Relaxed structures: P63/mmc Ti(0001) on P4/mmm BaNb7O9(001)

12 cells of Ti(0001) on 5 of BaNb7O9(001), with [11-20] along [110]; the film is strained by +1.1% and −2.7% in the plane and +0.4% along its normal. The learned potential PET-MAD placed the film on the substrate, for up to three pairs of terminations. DFT then relaxed up to 6 Å on each side of the interface, with the rest of the substrate held and the rest of the film rigid, and the same atoms of each slab alone.

The interface (Ba5Nb35O45Ti60), relaxed in r2SCAN+rVV10:
145
Lattice="4.1912 4.1912 0 -12.5736 8.3824 0 0 0 35.84" pbc="T T F"
O -2.102 2.096 7.093
O 2.09 2.096 7.093
O -6.293 6.287 7.093
O -2.102 6.287 7.093
O -6.293 10.478 7.093
Ba 0.002 0.002 7.199
Ba -4.19 4.193 7.199
Ba 0.002 4.193 7.199
Ba -8.381 8.384 7.199
Ba -4.19 8.384 7.199
O 0 2.099 9.029
O -2.097 4.191 9.029
O 2.094 4.191 9.029
O -8.383 6.29 9.029
O -4.192 6.29 9.029
O 0 6.29 9.029
O -10.48 8.383 9.029
O -6.289 8.383 9.029
O -2.098 8.383 9.029
O -8.383 10.481 9.029
Nb -2.095 2.097 9.14
Nb 2.096 2.097 9.14
Nb -6.287 6.288 9.14
Nb -2.095 6.288 9.14
Nb -6.287 10.479 9.14
Nb 0 2.093 11.135
Nb -6.285 4.19 11.136
Nb -2.094 4.189 11.136
Nb 2.098 4.189 11.136
Nb -8.383 6.285 11.135
Nb -4.192 6.285 11.135
Nb -0.001 6.285 11.135
Nb -10.476 8.381 11.136
Nb -6.285 8.381 11.136
Nb -8.383 10.476 11.135
O -4.191 4.19 11.221
O 0.001 4.19 11.221
O 4.192 4.19 11.221
O -8.382 8.381 11.221
O -4.191 8.381 11.221
O -8.382 6.29 13.25
Nb -2.092 2.091 13.344
O -0.002 2.103 13.28
Nb 2.09 2.108 13.323
O -2.088 4.183 13.279
O 2.095 4.195 13.291
Nb -6.282 6.277 13.274
O -4.182 6.274 13.261
Nb -2.081 6.272 13.318
O 0.01 6.284 13.288
O -10.492 8.389 13.262
O -6.287 8.38 13.251
O -2.098 8.37 13.261
O -8.389 10.476 13.266
Nb -6.293 10.481 13.276
Nb -8.385 6.289 15.345
O -8.38 8.376 15.312
O -4.192 8.376 15.301
Nb 0.009 2.099 15.398
O -4.188 4.182 15.382
Nb -2.082 4.201 15.396
O 0.019 4.201 15.43
Nb 2.107 4.209 15.423
O 4.189 4.188 15.39
Nb -4.223 6.274 15.364
Nb 0.021 6.294 15.412
Nb -10.482 8.358 15.363
Nb -6.274 8.397 15.351
Nb -2.104 8.371 15.363
Nb -8.397 10.463 15.371
Nb -6.32 6.295 17.382
Nb -2.169 6.327 17.422
O -8.376 6.407 17.447
O -6.19 8.368 17.45
Nb -10.416 10.385 17.437
Nb -6.25 10.418 17.393
O 0.071 2.132 17.511
O -2.07 4.246 17.51
O -4.25 6.234 17.467
O -10.555 8.306 17.468
O -2.295 8.394 17.451
O -8.352 10.314 17.474
O 2.136 4.211 17.561
O 0.023 6.33 17.558
Nb -1.994 2.197 17.673
Ti 0.376 4.59 19.217
Ti 0.517 1.944 19.537
Ti 2.801 3.907 19.512
Ti -2.242 4.71 19.549
Ti -4.611 6.046 19.479
Ti -8.237 6.532 19.472
Ti -0.276 7.048 19.484
Ti -10.637 8.003 19.49
Ti -2.645 8.316 19.455
Ti -5.958 8.559 19.487
Ti -8.455 9.855 19.47
Ti -1.988 2.223 20.334
Ti -6.378 7.101 21.832
Ti -9.038 7.963 21.791
Ti -12.13 8.584 21.79
Ti -4.272 9.192 21.798
Ti -6.941 10.084 21.774
Ti -9.921 10.509 21.822
Ti -5.575 4.42 21.881
Ti -0.71 5.765 21.896
Ti -3.36 6.592 21.85
Ti -0.071 3.021 22.014
Ti -2.966 3.825 22.097
Ti 1.932 4.829 22.096
Ti 1.145 1.756 24.204
Ti -1.649 2.454 24.204
Ti -4.443 3.153 24.204
Ti 3.24 3.851 24.204
Ti 0.446 4.55 24.204
Ti -2.348 5.248 24.204
Ti -5.142 5.947 24.204
Ti -7.936 6.645 24.204
Ti -10.73 7.344 24.204
Ti -3.046 8.042 24.204
Ti -5.84 8.741 24.204
Ti -8.634 9.439 24.204
Ti -0.075 2.971 26.57
Ti -2.869 3.67 26.57
Ti -5.663 4.368 26.57
Ti 2.021 5.067 26.57
Ti -0.773 5.765 26.57
Ti -3.567 6.464 26.57
Ti -6.362 7.162 26.57
Ti -9.156 7.861 26.57
Ti -11.95 8.559 26.57
Ti -4.266 9.258 26.57
Ti -7.06 9.957 26.57
Ti -9.854 10.655 26.57
Ti 1.122 1.766 28.751
Ti -1.672 2.465 28.751
Ti -4.466 3.164 28.751
Ti 3.218 3.862 28.751
Ti 0.424 4.561 28.751
Ti -2.37 5.259 28.751
Ti -5.164 5.958 28.751
Ti -7.958 6.656 28.751
Ti -10.753 7.355 28.751
Ti -3.069 8.053 28.751
Ti -5.863 8.752 28.751
Ti -8.657 9.45 28.751

The strained slab of P63/mmc Ti(0001) alone (Ti60), relaxed in r2SCAN+rVV10:
60
Lattice="4.1912 4.1912 0 -12.5736 8.3824 0 0 0 22.4" pbc="T T F"
Ti 1.075 1.74 6.667
Ti -1.722 2.439 6.668
Ti -4.512 3.14 6.669
Ti 3.169 3.839 6.67
Ti 0.375 4.538 6.668
Ti -2.418 5.238 6.667
Ti -5.211 5.936 6.669
Ti -8.006 6.633 6.669
Ti -10.802 7.332 6.668
Ti -3.116 8.03 6.667
Ti -5.912 8.727 6.668
Ti -8.705 9.427 6.667
Ti -0.136 2.953 8.826
Ti -2.928 3.655 8.827
Ti -5.724 4.352 8.827
Ti 1.957 5.05 8.829
Ti -0.835 5.749 8.828
Ti -3.628 6.447 8.828
Ti -6.423 7.146 8.829
Ti -9.218 7.844 8.827
Ti -12.012 8.542 8.829
Ti -4.328 9.241 8.827
Ti -7.122 9.94 8.827
Ti -9.917 10.637 8.828
Ti 1.087 1.728 11.201
Ti -1.707 2.427 11.201
Ti -4.501 3.126 11.201
Ti 3.183 3.824 11.201
Ti 0.389 4.522 11.201
Ti -2.405 5.221 11.201
Ti -5.199 5.92 11.201
Ti -7.994 6.618 11.201
Ti -10.788 7.317 11.201
Ti -3.104 8.015 11.201
Ti -5.898 8.714 11.201
Ti -8.692 9.412 11.201
Ti -0.132 2.944 13.568
Ti -2.926 3.643 13.568
Ti -5.721 4.341 13.568
Ti 1.963 5.04 13.568
Ti -0.831 5.738 13.568
Ti -3.625 6.437 13.568
Ti -6.419 7.135 13.568
Ti -9.213 7.834 13.568
Ti -12.007 8.532 13.568
Ti -4.324 9.231 13.568
Ti -7.118 9.929 13.568
Ti -9.912 10.628 13.568
Ti 1.065 1.739 15.748
Ti -1.729 2.438 15.748
Ti -4.523 3.136 15.748
Ti 3.16 3.835 15.748
Ti 0.366 4.534 15.748
Ti -2.428 5.232 15.748
Ti -5.222 5.931 15.748
Ti -8.016 6.629 15.748
Ti -10.81 7.328 15.748
Ti -3.126 8.026 15.748
Ti -5.92 8.725 15.748
Ti -8.714 9.423 15.748

The interface (Ba5Nb35O45Ti60), relaxed in r2SCAN+rVV10:
145
Lattice="4.1912 4.1912 0 -12.5736 8.3824 0 0 0 35.84" pbc="T T F"
O -0.006 2.095 6.819
O -2.107 4.196 6.817
O 2.085 4.196 6.817
O -8.388 6.286 6.819
O -4.197 6.286 6.819
O -0.006 6.286 6.819
O -10.489 8.387 6.817
O -6.298 8.387 6.817
O -2.107 8.387 6.817
O -8.388 10.477 6.819
Nb -2.097 2.106 6.948
Nb 2.094 2.106 6.948
Nb -6.288 6.297 6.948
Nb -2.097 6.297 6.948
Nb -6.288 10.488 6.948
Nb -0.006 2.099 8.848
Nb -2.098 4.183 8.848
Nb 2.093 4.183 8.848
Nb -8.388 6.29 8.848
Nb -4.197 6.29 8.848
Nb -0.006 6.29 8.848
Nb -10.481 8.374 8.848
Nb -6.289 8.374 8.848
Nb -2.098 8.374 8.848
Nb -8.388 10.481 8.848
O -0.004 0.003 9.014
O -4.195 4.194 9.014
O -0.004 4.194 9.014
O -8.386 8.386 9.014
O -4.195 8.386 9.014
O -0.005 2.096 11.037
O -2.106 4.196 11.037
O 2.086 4.196 11.037
O -8.387 6.287 11.037
O -4.196 6.287 11.037
O -0.004 6.287 11.037
O -10.488 8.387 11.037
O -6.297 8.387 11.037
O -2.106 8.387 11.037
O -8.387 10.478 11.037
Nb -2.098 2.099 11.071
Nb 2.093 2.099 11.071
Nb -6.289 6.29 11.071
Nb -2.098 6.29 11.071
Nb -6.289 10.481 11.071
O -0.005 0.006 13.104
O -4.197 4.187 13.118
O -0.011 4.191 13.119
Nb 2.087 4.198 13.148
Nb -8.384 6.292 13.134
Nb -4.19 6.287 13.145
Nb -10.482 8.388 13.138
O -8.387 8.387 13.09
Nb -6.289 8.385 13.127
O -4.192 8.385 13.102
Nb -8.389 10.483 13.129
Nb -0.013 2.098 13.158
Nb -2.105 4.184 13.173
Nb -0.011 6.283 13.171
Nb -2.099 8.378 13.156
Nb -6.274 6.333 15.119
Nb -10.442 10.495 15.125
Nb -6.307 10.466 15.098
Nb -2.105 2.053 15.163
O -6.29 4.212 15.248
O 2.104 4.177 15.236
O -8.387 6.31 15.213
O -4.209 6.305 15.231
Nb -2.14 6.287 15.158
O -10.466 8.383 15.221
O -6.295 8.4 15.203
O -8.374 10.477 15.205
O 0.011 2.096 15.252
O -2.131 4.175 15.285
O -0.022 6.259 15.281
Ba -8.437 8.328 16.994
Ba -12.441 8.389 16.992
Ba -4.186 8.529 16.975
Ba -0.046 4.122 17.071
Ba -4.267 4.166 17.051
O -2.038 1.769 17.428
O -2.412 6.378 17.422
O -6.209 6.597 17.389
O -6.427 10.327 17.393
O -10.174 10.549 17.404
Ti -1.899 1.4 19.288
Ti -2.805 6.51 19.27
Ti -6.133 6.902 19.253
Ti -6.57 10.179 19.27
Ti -9.876 10.588 19.269
Ti 0.205 3.117 20.238
Ti -5.281 4.513 20.212
Ti -0.321 5.885 20.225
Ti -8.873 7.953 20.15
Ti -11.766 8.675 20.171
Ti -3.934 9.337 20.167
Ti -2.382 3.919 20.257
Ti 2.003 3.661 22.072
Ti -4.469 7.647 22.116
Ti -7.103 8.505 22.093
Ti -7.948 11.132 22.104
Ti -6.578 5.757 22.244
Ti -9.417 6.381 22.218
Ti -1.705 7.091 22.203
Ti -10.05 9.268 22.189
Ti -0.282 1.497 22.305
Ti -2.962 2.191 22.254
Ti -3.705 5.03 22.291
Ti -0.847 4.336 22.412
Ti 0.295 3.072 24.535
Ti -2.499 3.771 24.535
Ti -5.293 4.469 24.535
Ti 2.39 5.168 24.535
Ti -0.404 5.866 24.535
Ti -3.198 6.565 24.535
Ti -5.992 7.263 24.535
Ti -8.786 7.962 24.535
Ti -11.58 8.66 24.535
Ti -3.896 9.359 24.535
Ti -6.69 10.057 24.535
Ti -9.485 10.756 24.535
Ti -0.226 1.493 26.901
Ti -3.02 2.192 26.901
Ti 1.869 3.589 26.901
Ti -0.925 4.288 26.901
Ti -3.719 4.986 26.901
Ti -6.513 5.685 26.901
Ti -9.307 6.383 26.901
Ti -1.623 7.082 26.901
Ti -4.418 7.78 26.901
Ti -7.212 8.479 26.901
Ti -10.006 9.177 26.901
Ti -7.91 11.273 26.901
Ti 0.272 3.083 29.082
Ti -2.522 3.781 29.082
Ti -5.316 4.48 29.082
Ti 2.368 5.178 29.082
Ti -0.426 5.877 29.082
Ti -3.22 6.575 29.082
Ti -6.014 7.274 29.082
Ti -8.809 7.973 29.082
Ti -11.603 8.671 29.082
Ti -3.919 9.37 29.082
Ti -6.713 10.068 29.082
Ti -9.507 10.767 29.082
